Relaxed point defects in Be4ThO6 (I-42m)

Each is one defect in a periodic cell, named by the atoms that it adds and removes. Nearby atoms may have rearranged, and its site needn't be the most stable one. Unless it was free, the lattice is the bulk crystal's, which may come from another functional.

One Be vacancy (Be35O54Th9, charge -2), relaxed in r2SCAN:
98
Lattice="-5.7506 -5.7506 -6.7839 -5.7506 5.7506 -6.7839 5.7506 -5.7506 -6.7839" pbc="T T T"
Be -4.752 -6.701 -17.83
Be -6.7 -4.752 -17.831
O -3.718 -3.718 -16.971
O -3.834 -7.663 -16.904
O -7.663 -3.834 -16.905
Be -2.795 -2.794 -16.085
Be -2.779 -6.687 -15.971
Be -6.687 -2.778 -15.972
O -1.894 -3.81 -15.081
O -3.809 -1.894 -15.081
O -1.847 -7.757 -15.045
O -7.756 -1.847 -15.048
O -3.591 -5.91 -14.836
O -5.91 -3.59 -14.835
Th -3.951 -3.95 -13.806
Th -0.06 -3.837 -13.564
Th -3.838 -0.057 -13.566
Th -0.011 -0.01 -13.529
O 0.014 -9.577 -12.089
O -1.908 -7.682 -12.076
O -3.858 -5.762 -12.091
O -0.011 -5.756 -12.087
O -5.764 -3.858 -12.092
O -1.931 -3.843 -12.129
O -0.013 -1.951 -12.131
O -7.686 -1.908 -12.074
O -3.844 -1.932 -12.13
O -9.578 0.011 -12.089
O -5.756 -0.012 -12.09
O -1.948 -0.015 -12.134
Be -2.85 -4.827 -11.177
Be -4.828 -2.849 -11.179
Be 1.028 -8.702 -11.071
Be -1.024 -6.655 -11.109
Be -4.846 -6.642 -11.131
Be -6.643 -4.845 -11.131
Be 0.999 -4.841 -11.113
Be -1.038 -2.825 -11.134
Be -6.657 -1.025 -11.11
Be -2.825 -1.038 -11.135
Be -8.704 1.025 -11.071
Be -4.842 0.998 -11.112
O -0.065 -0.064 -10.308
O -0.014 -7.66 -10.198
O 1.916 -5.751 -10.154
O -1.938 -5.734 -10.164
O -3.838 -3.836 -10.217
O -0.013 -3.833 -10.205
O -5.735 -1.938 -10.165
O -1.942 -1.941 -10.155
O -7.66 -0.015 -10.198
O -3.833 -0.013 -10.205
O -5.751 1.914 -10.154
O -5.744 -5.743 -10.144
Be -2.932 -2.93 -9.258
Be 0.908 -6.766 -9.246
Be -2.963 -6.732 -9.238
Be -4.733 -4.734 -9.23
Be -0.924 -4.744 -9.247
Be 2.927 -4.742 -9.231
Be -6.731 -2.962 -9.237
Be 0.895 -2.92 -9.228
Be -4.745 -0.924 -9.247
Be -0.843 -0.841 -9.24
Be -6.766 0.906 -9.246
Be -2.921 0.897 -9.229
Be -4.741 2.926 -9.231
O -0.015 -5.76 -8.265
O -3.853 -5.727 -8.252
O 3.843 -5.745 -8.259
O -5.725 -3.852 -8.251
O 1.907 -3.855 -8.264
O -1.921 -3.835 -8.266
O -3.834 -1.919 -8.263
O 0.008 -1.904 -8.258
O -5.759 -0.015 -8.266
O -1.906 0.009 -8.257
O -3.854 1.907 -8.264
O -5.744 3.843 -8.26
Th -1.932 -5.731 -6.775
Th 1.949 -1.96 -6.757
Th -5.733 -1.931 -6.773
Th -1.9 -1.9 -6.808
Th -1.962 1.95 -6.757
O 1.918 -3.862 -5.281
O -1.886 -3.822 -5.343
O -3.821 -1.885 -5.345
O 0.002 -1.913 -5.319
O -1.913 0.004 -5.319
O -3.863 1.92 -5.28
Be -0.894 -2.918 -4.35
Be -2.918 -0.894 -4.351
Be 2.935 -2.948 -4.311
Be -2.948 2.935 -4.309
O -1.872 -1.872 -3.45
O 1.905 -1.917 -3.43
O -1.917 1.905 -3.428
Be -0.989 -0.99 -2.456

One Be vacancy (Be35O54Th9, charge -1, atomic moments summing to 0.9 μB), loosely relaxed in r2SCAN:
98
Lattice="-5.7506 -5.7506 -6.7839 -5.7506 5.7506 -6.7839 5.7506 -5.7506 -6.7839" pbc="T T T"
Th -5.752 -5.746 -20.323
Be -4.726 -6.726 -17.861
Be -6.718 -4.726 -17.858
O -3.726 -3.725 -16.989
O -3.829 -7.665 -16.904
O -7.665 -3.833 -16.908
Be -2.795 -2.794 -16.076
Be -2.777 -6.691 -15.976
Be -6.692 -2.776 -15.978
O -1.9 -3.815 -15.081
O -7.755 -1.85 -15.05
O -3.814 -1.9 -15.078
O -1.85 -7.756 -15.048
O -3.6 -5.909 -14.851
O -5.911 -3.603 -14.852
Th -3.968 -3.969 -13.806
Th -0.001 -7.68 -13.564
Th -0.041 -3.823 -13.586
Th -3.825 -0.035 -13.589
O 0.003 -9.575 -12.094
O -1.911 -7.678 -12.076
O -3.859 -5.755 -12.092
O -0.033 -5.731 -12.089
O -5.757 -3.86 -12.092
O -1.947 -3.815 -12.114
O -7.68 -1.912 -12.074
O -3.826 -1.941 -12.105
O 0.004 -1.936 -12.105
O -9.575 0.005 -12.096
O -5.729 -0.038 -12.088
O -1.94 -0.017 -12.125
Be -2.864 -4.824 -11.163
Be -4.831 -2.869 -11.157
Be 1.013 -8.691 -11.084
Be -1.033 -6.652 -11.107
Be -4.849 -6.646 -11.13
Be -6.646 -4.851 -11.13
Be 0.991 -4.83 -11.112
Be -1.021 -2.818 -11.114
Be -6.655 -1.035 -11.106
Be -2.815 -1.017 -11.113
Be -8.692 1.012 -11.085
Be -4.829 0.993 -11.11
O -0.068 -0.068 -10.325
O -0.019 -7.657 -10.203
O -1.942 -5.728 -10.161
O 1.909 -5.746 -10.155
O -3.837 -3.836 -10.208
O -0.016 -3.826 -10.2
O -5.731 -1.943 -10.159
O -7.657 -0.02 -10.203
O -3.826 -0.014 -10.202
O -5.745 1.909 -10.154
O -5.745 -5.746 -10.143
O -1.93 -1.926 -10.142
Be -6.765 0.901 -9.252
Be 0.902 -6.765 -9.25
Be -2.963 -6.732 -9.241
Be -4.735 -4.736 -9.23
Be -0.924 -4.74 -9.243
Be 2.925 -4.739 -9.242
Be -6.734 -2.966 -9.239
Be -2.931 -2.929 -9.243
Be 0.897 -2.917 -9.226
Be -4.74 -0.924 -9.245
Be -0.851 -0.85 -9.219
Be -2.918 0.897 -9.225
Be -4.738 2.926 -9.239
O -0.01 -5.758 -8.262
O -3.853 -5.73 -8.253
O 3.842 -5.743 -8.262
O -5.727 -3.853 -8.253
O 1.909 -3.854 -8.263
O -1.919 -3.832 -8.259
O -3.836 -1.918 -8.257
O 0.009 -1.898 -8.256
O -5.759 -0.011 -8.264
O -1.9 0.009 -8.256
O -3.854 1.907 -8.262
O -5.745 3.842 -8.26
Th -1.924 -5.744 -6.784
Th 1.953 -1.961 -6.755
Th -1.902 -1.909 -6.793
Th -1.967 1.951 -6.759
O 1.926 -3.869 -5.285
O -1.877 -3.84 -5.33
O -3.84 -1.88 -5.335
O 0.004 -1.917 -5.319
O -1.92 0.003 -5.319
O -3.87 1.928 -5.286
Be -0.89 -2.924 -4.347
Be 2.932 -2.942 -4.31
Be -2.925 -0.891 -4.348
Be -2.942 2.932 -4.309
O -1.88 -1.88 -3.451
O 1.905 -1.916 -3.433
O -1.916 1.904 -3.434
Be -0.994 -0.993 -2.461

One interstitial Th atom (Be36O54Th10, charge +3, atomic moments summing to 0.9 μB), loosely relaxed in r2SCAN:
100
Lattice="-5.7506 -5.7506 -6.7839 -5.7506 5.7506 -6.7839 5.7506 -5.7506 -6.7839" pbc="T T T"
O -3.843 -3.845 -16.954
Be -4.859 -4.859 -16.107
Be -2.872 -2.873 -16.101
Be -2.821 -6.676 -16.043
Be -6.673 -2.822 -16.044
O -3.855 -5.772 -15.086
O -5.772 -3.856 -15.085
O -1.914 -7.667 -15.046
O -1.936 -3.826 -15.032
O -7.666 -1.918 -15.048
O -3.822 -1.936 -15.033
Th -3.822 -7.673 -13.574
Th -0.009 -7.673 -13.576
Th -4.06 -4.061 -13.592
Th -7.669 -3.82 -13.574
Th -1.916 -1.917 -13.575
Th -7.666 -0.013 -13.577
O 0.004 -9.555 -12.09
O -1.914 -7.667 -12.097
O -3.834 -5.778 -12.089
O 0.025 -5.775 -12.058
O -5.778 -3.835 -12.09
O -1.895 -3.825 -12.112
O -7.665 -1.917 -12.096
O -3.824 -1.894 -12.111
O -0.008 -1.937 -12.111
O -9.554 0.002 -12.09
O -5.771 0.022 -12.057
O -1.937 -0.008 -12.112
Be -2.821 -8.659 -11.099
Be 1.018 -8.647 -11.12
Be -1.01 -6.675 -11.098
Be -2.802 -4.834 -11.13
Be -8.658 -2.822 -11.099
Be -4.833 -2.804 -11.13
Be -6.674 -1.012 -11.099
Be 1.002 -1.029 -11.129
Be -8.645 1.015 -11.119
Be -1.028 1.001 -11.131
Be 1.027 -4.86 -11.038
Be -0.958 -2.874 -11.042
Be -2.872 -0.96 -11.042
Be -4.859 1.026 -11.036
O -3.818 -3.82 -10.254
O -0.013 -0.014 -10.254
O 0.007 -7.669 -10.201
O -5.737 -5.739 -10.17
O -1.913 -5.746 -10.159
O 0.013 -3.845 -10.189
O -5.744 -1.915 -10.16
O -1.915 -1.917 -10.151
O 1.914 -1.919 -10.16
O -7.668 0.004 -10.199
O -3.843 0.011 -10.19
O -1.918 1.912 -10.16
O 1.932 -5.764 -10.107
O -5.764 1.931 -10.105
Be -2.907 -6.762 -9.259
Be -4.723 -4.724 -9.323
Be -6.76 -2.909 -9.26
Be 0.918 -6.78 -9.23
Be 2.948 -4.75 -9.23
Be -0.936 -4.735 -9.239
Be -2.928 -2.93 -9.236
Be 0.902 -2.895 -9.239
Be -4.733 -0.938 -9.24
Be -0.903 -0.903 -9.236
Be -6.778 0.915 -9.229
Be -2.895 0.902 -9.24
Be -4.748 2.946 -9.229
O -3.812 -5.728 -8.301
O -0.025 -5.748 -8.27
O -5.726 -3.812 -8.301
O -1.922 -3.841 -8.261
O 1.916 -3.806 -8.271
O -3.839 -1.924 -8.26
O 0.007 -1.91 -8.26
O -5.747 -0.031 -8.269
O -1.908 0.009 -8.261
O -3.803 1.916 -8.269
O 3.856 -5.76 -8.248
O -5.758 3.855 -8.248
Th -5.521 -5.515 -6.805
Th 1.689 -5.514 -6.776
Th -1.917 -1.918 -6.788
Th -5.519 1.69 -6.773
O -1.908 -3.842 -5.315
O 1.895 -3.812 -5.272
O -3.84 -1.91 -5.316
O 0.008 -1.923 -5.315
O -1.923 0.009 -5.316
O -3.809 1.895 -5.274
Be -0.902 -2.93 -4.34
Be -2.928 -0.904 -4.341
Be 0.903 -0.939 -4.336
Be -0.937 0.901 -4.335
O -1.916 -1.917 -3.426
O 1.914 -1.914 -3.415
O -1.913 1.913 -3.416
Be -0.959 -0.96 -2.534

O in place of one Be atom (Be35O55Th9, charge -3, atomic moments summing to 0.9 μB), loosely relaxed in r2SCAN:
99
Lattice="-5.7506 -5.7506 -6.7839 -5.7506 5.7506 -6.7839 5.7506 -5.7506 -6.7839" pbc="T T T"
Be -4.731 -6.696 -17.856
Be -6.693 -4.734 -17.856
O -3.799 -7.665 -16.953
O -7.663 -3.803 -16.953
O -3.713 -3.716 -16.986
Be -2.793 -2.796 -16.073
Be -2.709 -6.715 -16.016
Be -6.713 -2.711 -16.017
O -1.819 -7.774 -15.075
O -1.877 -3.803 -15.097
O -3.8 -1.881 -15.097
O -7.772 -1.822 -15.075
O -3.452 -5.907 -14.898
O -5.904 -3.454 -14.898
Th -4.006 -4.014 -13.837
Th -0.045 -3.824 -13.595
Th -3.824 -0.048 -13.594
Th -0.005 -0.007 -13.547
O 0.003 -1.94 -12.156
O -1.939 0.001 -12.157
O 0.023 -9.569 -12.111
O -1.911 -7.658 -12.121
O 0.001 -5.746 -12.128
O -5.752 -3.811 -12.05
O -1.916 -3.838 -12.149
O -7.656 -1.913 -12.119
O -3.835 -1.92 -12.149
O -9.566 0.02 -12.113
O -5.743 -0.002 -12.129
O -3.809 -5.755 -12.049
Be -2.814 -8.675 -11.156
Be -1.023 -6.634 -11.15
Be -2.826 -4.803 -11.18
Be 1.019 -4.841 -11.154
Be -8.673 -2.817 -11.155
Be -4.8 -2.829 -11.18
Be -1.03 -2.829 -11.17
Be -6.631 -1.026 -11.151
Be -2.826 -1.033 -11.17
Be -4.838 1.016 -11.154
Be 1.046 -8.685 -11.097
Be -4.829 -6.646 -11.121
Be -6.642 -4.831 -11.121
Be -8.683 1.043 -11.097
O 0.004 -3.843 -10.255
O -0.053 -0.056 -10.344
O -3.84 0.001 -10.255
O -3.833 -7.66 -10.226
O -0.014 -7.63 -10.244
O -5.733 -5.736 -10.15
O -1.917 -5.718 -10.176
O 1.91 -5.742 -10.159
O -7.657 -3.835 -10.226
O -3.815 -3.818 -10.216
O -5.715 -1.92 -10.176
O -1.933 -1.936 -10.198
O -7.627 -0.017 -10.245
O -5.739 1.906 -10.16
Be 0.91 -6.762 -9.263
Be -2.958 -6.714 -9.258
Be -0.906 -4.727 -9.264
Be -6.711 -2.96 -9.257
Be 0.925 -2.937 -9.29
Be -4.724 -0.909 -9.264
Be -0.865 -0.868 -9.323
Be -6.759 0.906 -9.263
Be -2.934 0.922 -9.29
Be -4.721 2.927 -9.25
Be -4.718 -4.721 -9.244
Be 2.931 -4.724 -9.25
Be -2.911 -2.913 -9.248
O 0.014 -1.96 -8.38
O -1.956 0.01 -8.381
O -0.006 -5.75 -8.284
O -3.844 -5.709 -8.271
O 3.857 -5.728 -8.277
O -5.707 -3.848 -8.272
O -1.898 -3.816 -8.276
O 1.914 -3.843 -8.294
O -3.813 -1.9 -8.275
O -5.748 -0.01 -8.284
O -3.84 1.911 -8.294
O -5.725 3.854 -8.278
O -0.006 -0.008 -6.879
Th -1.921 -5.719 -6.797
Th -5.718 -1.927 -6.797
Th 1.876 -1.884 -6.801
Th -1.81 -1.815 -6.809
Th -1.885 1.873 -6.803
O -1.877 -3.813 -5.353
O -3.81 -1.879 -5.354
O 1.92 -3.842 -5.325
O 0.012 -1.96 -5.255
O -1.956 0.009 -5.254
O -3.839 1.918 -5.326
Be -0.901 -2.93 -4.339
Be -2.928 -0.904 -4.339
O -1.872 -1.876 -3.439
Be -0.983 -0.985 -2.467

O in place of one Th atom (Be36O55Th8, charge -4), loosely relaxed in r2SCAN:
99
Lattice="-5.7506 -5.7506 -6.7839 -5.7506 5.7506 -6.7839 5.7506 -5.7506 -6.7839" pbc="T T T"
Be -6.688 -4.81 -18.087
O -5.754 -5.73 -16.992
O -7.654 -3.841 -16.965
O -3.822 -7.65 -16.915
O -3.821 -3.806 -16.896
Be -6.668 -2.836 -16.058
Be -2.828 -6.651 -16.04
Be -4.854 -4.833 -16.038
Be -2.815 -2.794 -16.011
O -7.669 -1.942 -15.069
O -1.942 -7.649 -15.048
O -3.841 -5.732 -15.038
O -5.758 -3.831 -15.042
O -1.928 -3.8 -15.025
O -3.841 -1.928 -15.034
Th -3.831 -7.66 -13.581
Th -3.831 -3.817 -13.558
Th -3.663 -0.004 -13.571
Th -0.028 -3.643 -13.487
O -1.926 -7.656 -12.125
O -3.854 -5.741 -12.094
O 0.001 -5.735 -12.094
O -5.761 -3.824 -12.108
O -1.962 -3.839 -12.053
O -7.674 -1.925 -12.107
O -3.846 -1.94 -12.085
O -5.757 0.007 -12.109
O 0.026 -9.494 -12.033
O -9.506 0.024 -11.995
O -2.001 -0.031 -12.027
O -0.019 -2.051 -11.82
Be -2.786 -8.694 -11.156
Be -0.982 -6.623 -11.157
Be -6.635 -0.969 -11.156
Be 0.944 -0.957 -11.234
Be -4.874 0.98 -11.169
Be 1.006 -8.671 -11.104
Be -4.854 -6.641 -11.11
Be 0.979 -4.867 -11.123
Be -6.662 -4.819 -11.122
Be -2.85 -4.831 -11.081
Be -8.698 -2.795 -11.12
Be -4.845 -2.822 -11.093
Be -2.825 -1.012 -11.098
Be -8.675 1.017 -11.086
Be -1.029 -2.85 -11.006
O -3.796 -7.685 -10.278
O 0.001 -7.644 -10.192
O -1.892 -5.753 -10.177
O -5.769 -5.722 -10.167
O 1.89 -5.746 -10.165
O -7.686 -3.807 -10.242
O -3.859 -3.828 -10.192
O -5.762 -1.885 -10.171
O -7.643 0.023 -10.176
O -3.857 0.003 -10.194
O -5.741 1.907 -10.186
O -0.007 -3.886 -10.135
O -1.961 -1.926 -10.077
Be -2.911 -6.753 -9.289
Be 2.909 -4.722 -9.263
Be -6.764 -2.914 -9.26
Be 0.912 -2.908 -9.257
Be -0.907 -0.887 -9.258
Be -2.905 0.915 -9.279
Be -4.664 2.85 -9.331
Be 0.87 -6.738 -9.195
Be -0.885 -4.785 -9.174
Be -2.967 -2.938 -9.214
Be -4.772 -0.864 -9.203
Be -6.73 0.897 -9.185
Be -4.809 -4.783 -9.084
O -5.749 3.774 -8.573
O -3.729 -5.745 -8.399
O 3.734 -5.718 -8.361
O 1.908 -3.799 -8.264
O -5.78 -3.741 -8.337
O -0.003 -1.894 -8.26
O -1.913 0.017 -8.263
O -3.806 1.925 -8.296
O -0.007 -5.767 -8.231
O -1.925 -3.812 -8.234
O -3.829 -1.903 -8.24
O -5.749 0.014 -8.25
O -5.426 4.224 -7.213
Th -2.152 -5.751 -6.786
Th -5.747 -2.086 -6.794
Th -1.93 -1.915 -6.787
Th -1.944 1.939 -6.803
O -1.918 -3.798 -5.3
O 1.918 -3.816 -5.338
O -3.813 -1.897 -5.309
O -0.006 -1.9 -5.316
O -1.918 0.016 -5.325
O -3.818 1.913 -5.304
Be -0.918 -2.914 -4.33
Be -2.938 -0.898 -4.332
O -1.926 -1.891 -3.434
Be -1.037 -0.87 -2.42

O in place of one Th atom (Be36O55Th8, charge +1, atomic moments summing to 0.9 μB), loosely relaxed in r2SCAN:
99
Lattice="-5.7506 -5.7506 -6.7839 -5.7506 5.7506 -6.7839 5.7506 -5.7506 -6.7839" pbc="T T T"
Be -4.854 -6.646 -17.964
O -3.896 -7.603 -16.953
O -7.627 -3.872 -16.95
O -5.756 -5.742 -16.933
O -3.783 -3.768 -16.832
Be -2.859 -6.621 -16.027
Be -4.844 -4.824 -15.991
Be -6.634 -2.844 -16.036
Be -2.77 -2.754 -15.981
O -1.951 -7.641 -15.054
O -7.668 -1.921 -15.052
O -3.83 -5.717 -15.017
O -5.749 -3.806 -15.017
O -1.842 -3.747 -15.006
O -3.761 -1.834 -15.01
O -10.557 -0.942 -14.338
Th -7.693 -3.802 -13.578
Th -3.855 -3.813 -13.55
Th -0.013 -7.784 -13.55
Th -0.022 -3.86 -13.518
Th -7.635 0.034 -13.522
O -1.859 -7.725 -12.103
O -3.836 -5.754 -12.098
O -0.01 -5.748 -12.095
O -1.956 -3.855 -12.062
O -5.784 -3.797 -12.113
O -3.853 -1.931 -12.07
O -7.737 -1.827 -12.099
O -5.749 0.011 -12.096
O 0.133 -9.601 -11.98
O -0.138 -1.906 -11.984
O -1.899 -0.13 -11.983
O -9.593 0.14 -11.983
Be -6.697 -4.802 -11.158
Be -0.909 0.909 -11.186
Be -2.762 -8.737 -11.15
Be -0.983 -6.656 -11.122
Be -4.849 -6.65 -11.149
Be -2.857 -4.863 -11.097
Be 0.971 -4.836 -11.1
Be -4.88 -2.813 -11.109
Be -8.754 -2.744 -11.14
Be -6.663 -0.968 -11.099
Be -4.845 0.985 -11.12
Be 1.07 -8.641 -11.046
Be -1.091 -2.85 -11.045
Be -2.857 -1.069 -11.047
Be -8.65 1.092 -11.043
O -3.789 -7.71 -10.267
O -7.739 -3.76 -10.294
O 0.019 -7.643 -10.18
O -5.775 -5.723 -10.212
O -3.898 -3.872 -10.172
O -0.037 -3.84 -10.18
O -7.66 0.039 -10.179
O -3.855 -0.017 -10.181
O -1.925 -5.771 -10.137
O 1.896 -5.717 -10.146
O -5.782 -1.893 -10.145
O -5.728 1.928 -10.135
O -1.98 -1.967 -10.05
Be -2.832 -6.861 -9.322
Be 2.87 -4.642 -9.296
Be -6.856 -2.869 -9.296
Be -2.903 0.884 -9.252
Be -4.636 2.834 -9.321
Be 0.902 -6.721 -9.2
Be -0.912 -4.759 -9.2
Be -4.917 -4.743 -9.246
Be -2.994 -2.98 -9.197
Be 0.87 -2.888 -9.244
Be -4.778 -0.9 -9.199
Be -0.924 -0.905 -9.209
Be -6.741 0.915 -9.201
O -3.928 -5.862 -8.383
O 3.845 -5.586 -8.378
O -5.914 -3.844 -8.375
O -5.637 3.928 -8.382
O 1.891 -3.795 -8.271
O -3.824 1.92 -8.267
O 0.002 -5.739 -8.215
O -2.002 -3.91 -8.223
O -3.913 -1.987 -8.226
O -0.031 -1.917 -8.231
O -5.76 0.002 -8.216
O -1.94 0 -8.234
Th 2.039 -5.734 -6.766
Th -1.933 -1.908 -6.766
Th 1.911 -1.911 -6.8
O 1.974 -3.889 -5.316
O -1.895 -3.794 -5.274
O -3.816 -1.898 -5.287
O 0.005 -1.912 -5.315
O -1.95 0.033 -5.329
O -3.917 1.989 -5.316
Be -0.885 -2.891 -4.314
Be -2.935 -0.869 -4.325
O -1.876 -1.851 -3.389
Be -1.004 -0.833 -2.463

Be in place of one O atom (Be37O53Th9, charge +4), relaxed in r2SCAN:
99
Lattice="-5.7506 -5.7506 -6.7839 -5.7506 5.7506 -6.7839 5.7506 -5.7506 -6.7839" pbc="T T T"
Be -4.747 -6.744 -17.922
O -7.65 -3.829 -17.162
O -3.846 -7.645 -16.94
O -3.8 -3.843 -16.893
Be -2.829 -6.647 -16.035
Be -4.842 -4.851 -15.996
Be -2.753 -2.807 -15.948
Be -6.212 -2.519 -15.519
O -3.863 -1.903 -15.075
O -1.905 -7.656 -15.032
O -3.84 -5.763 -15.041
O -5.707 -3.854 -14.958
O -1.9 -3.833 -15.021
O -7.574 -1.921 -15.036
Th -3.859 -0.027 -13.579
Th -3.802 -3.878 -13.529
O 0.051 -5.693 -12.165
O -1.668 -7.67 -12.084
O -3.764 -5.8 -12.077
O -5.746 -3.855 -12.092
O -1.906 -3.871 -12.065
O -3.85 -1.95 -12.099
O -7.715 -1.898 -12.108
O 0.001 -1.911 -12.116
O -1.918 -0.052 -12.128
O -5.785 -0.043 -12.11
O -9.706 0.142 -12.11
Be -1.198 -6.23 -11.458
Be -6.635 -4.837 -11.111
Be -2.885 -4.796 -11.053
Be 1.049 -4.789 -11.136
Be -8.689 -2.801 -11.12
Be -4.881 -2.844 -11.128
Be -0.999 -2.842 -11.108
Be -2.871 -1.117 -11.14
Be -6.696 -1.038 -11.131
Be -4.949 0.95 -11.149
Be -8.673 1.025 -11.109
Be 1.381 -8.424 -10.881
Be -1.287 0.616 -10.901
Be -1.143 -8.363 -10.845
O 0.097 -7.793 -10.16
O -1.913 -5.744 -10.173
O 1.935 -5.731 -10.185
O -7.663 -3.832 -10.212
O -3.851 -3.829 -10.191
O 0.014 -3.836 -10.223
O -1.905 -1.926 -10.152
O -7.682 0.001 -10.226
O -3.841 -0.02 -10.246
O -0.03 0.008 -10.203
O -5.736 -5.752 -10.14
O -5.775 -1.939 -10.148
O -5.762 1.907 -10.15
Be 0.987 -6.626 -9.272
Be 0.92 -2.933 -9.261
Be -4.762 -0.945 -9.349
Be -6.78 0.906 -9.254
Be -2.895 -6.793 -9.249
Be -4.725 -4.75 -9.225
Be -0.888 -4.732 -9.24
Be 2.946 -4.715 -9.229
Be -6.788 -2.941 -9.232
Be -2.911 -2.938 -9.239
Be -0.895 -0.955 -9.208
Be -4.772 2.912 -9.24
Be -3.105 0.726 -9.059
O -3.814 -5.806 -8.278
O 0.012 -5.775 -8.309
O 3.832 -5.764 -8.275
O -1.908 -3.842 -8.264
O 1.923 -3.835 -8.264
O -3.81 -1.896 -8.306
O 0.012 -1.926 -8.254
O -5.723 0 -8.311
O -1.926 -0.005 -8.282
O -3.832 1.907 -8.28
O -5.761 3.832 -8.287
O -5.735 -3.842 -8.182
Th -5.642 -1.801 -6.954
Th -5.767 5.639 -6.876
Th -1.943 -5.726 -6.771
Th -1.86 -1.944 -6.781
Th 1.914 -1.934 -6.829
Th -5.745 1.954 -6.79
Th -1.927 1.901 -6.75
O 1.82 -3.882 -5.35
O -1.915 -3.823 -5.309
O -3.851 -1.934 -5.325
O 0.017 -1.914 -5.318
O -1.901 -0.006 -5.322
O -3.827 1.935 -5.324
Be 0.905 -0.907 -4.352
Be -0.902 -2.931 -4.338
Be -2.859 -0.838 -4.348
Be 2.564 -3.179 -4.22
O 1.924 -1.969 -3.432
O -1.928 -1.913 -3.44
Be -1.025 -0.99 -2.507

Be in place of one O atom (Be37O53Th9, charge -4), loosely relaxed in r2SCAN:
99
Lattice="-5.7506 -5.7506 -6.7839 -5.7506 5.7506 -6.7839 5.7506 -5.7506 -6.7839" pbc="T T T"
O -3.874 -3.784 -16.975
Be -2.836 -6.635 -16.084
Be -4.867 -4.833 -16.055
Be -6.632 -2.851 -15.983
Be -2.848 -2.782 -16.033
O -1.895 -7.633 -15.234
O -3.853 -5.743 -15.132
O -1.942 -3.785 -15.128
O -5.744 -3.854 -15.025
O -7.662 -1.916 -15.01
O -3.809 -1.902 -15.013
Th -3.525 -7.684 -13.561
Th -3.741 -3.952 -13.579
Th -0.078 -11.156 -13.483
Th -0.089 -3.828 -13.543
Th -3.765 0.03 -13.522
Be -0.937 -9.114 -12.219
O -5.75 -3.885 -12.103
O -3.881 -1.988 -12.096
O -7.68 -1.905 -12.107
O -0.008 -1.938 -12.055
O -9.624 0.047 -12.064
O -5.757 0.026 -12.097
O -3.804 -5.796 -12.013
O -1.913 -3.795 -12.009
O -2.027 -0.234 -12.029
O 0.026 -5.706 -11.942
O -1.817 -7.792 -11.815
Be 0.996 -8.584 -11.211
Be -4.854 -2.868 -11.165
Be -6.637 -4.861 -11.113
Be -2.8 -4.85 -11.083
Be 1.016 -4.816 -11.072
Be -0.988 -2.809 -11.08
Be -2.882 -1.142 -11.102
Be -6.659 -0.987 -11.145
Be 0.966 -1.027 -11.148
Be -4.859 1.028 -11.107
Be -8.72 1.057 -11.13
Be -0.931 -6.659 -11.025
Be -1.186 0.805 -11.038
O -7.691 0.045 -10.274
O -3.816 -3.852 -10.213
O -7.663 -3.836 -10.244
O -5.746 -1.915 -10.234
O 1.904 -1.91 -10.176
O -3.84 -0.018 -10.224
O -0.041 -0.049 -10.172
O -5.756 1.958 -10.163
O 0.036 -7.646 -10.107
O -1.895 -5.743 -10.087
O 1.94 -5.721 -10.1
O 0.016 -3.811 -10.142
O -1.921 -1.953 -10.085
O -1.985 1.841 -9.988
Be -6.732 -2.914 -9.281
Be -4.767 -0.912 -9.337
Be -6.775 0.956 -9.292
Be -2.933 -6.749 -9.201
Be 0.939 -6.746 -9.167
Be -4.742 -4.747 -9.249
Be -0.883 -4.727 -9.193
Be 2.953 -4.716 -9.221
Be -2.943 -2.936 -9.218
Be 0.92 -2.893 -9.184
Be -0.891 -0.949 -9.186
Be -2.986 0.852 -9.165
Be -4.777 2.946 -9.169
O -5.739 0.063 -8.468
O -5.71 -3.789 -8.42
O 3.84 -5.728 -8.268
O 1.942 -3.813 -8.27
O -3.821 -1.881 -8.334
O -3.81 -5.729 -8.247
O 0.008 -5.727 -8.209
O -1.913 -3.829 -8.229
O 0.024 -1.916 -8.221
O -1.927 -0.03 -8.203
O -3.866 1.895 -8.208
O -5.77 3.826 -8.238
Th -5.693 -1.666 -6.897
Th -1.969 -5.727 -6.772
Th -1.886 -1.929 -6.752
Th -1.924 1.923 -6.774
O -1.92 -3.804 -5.303
O 0.012 -1.91 -5.297
O -3.776 -1.799 -5.298
O -1.89 0.022 -5.3
O -3.821 1.913 -5.293
O 1.91 -3.836 -5.214
Be -0.89 -2.878 -4.324
Be -2.911 -0.859 -4.318
Be 0.915 -0.936 -4.34
Be -2.941 2.923 -4.333
Be 2.875 -2.981 -4.184
O -1.912 -1.88 -3.42
O 0.011 -0.022 -3.361
O 1.909 -1.929 -3.35
Be -0.981 -1.009 -2.391
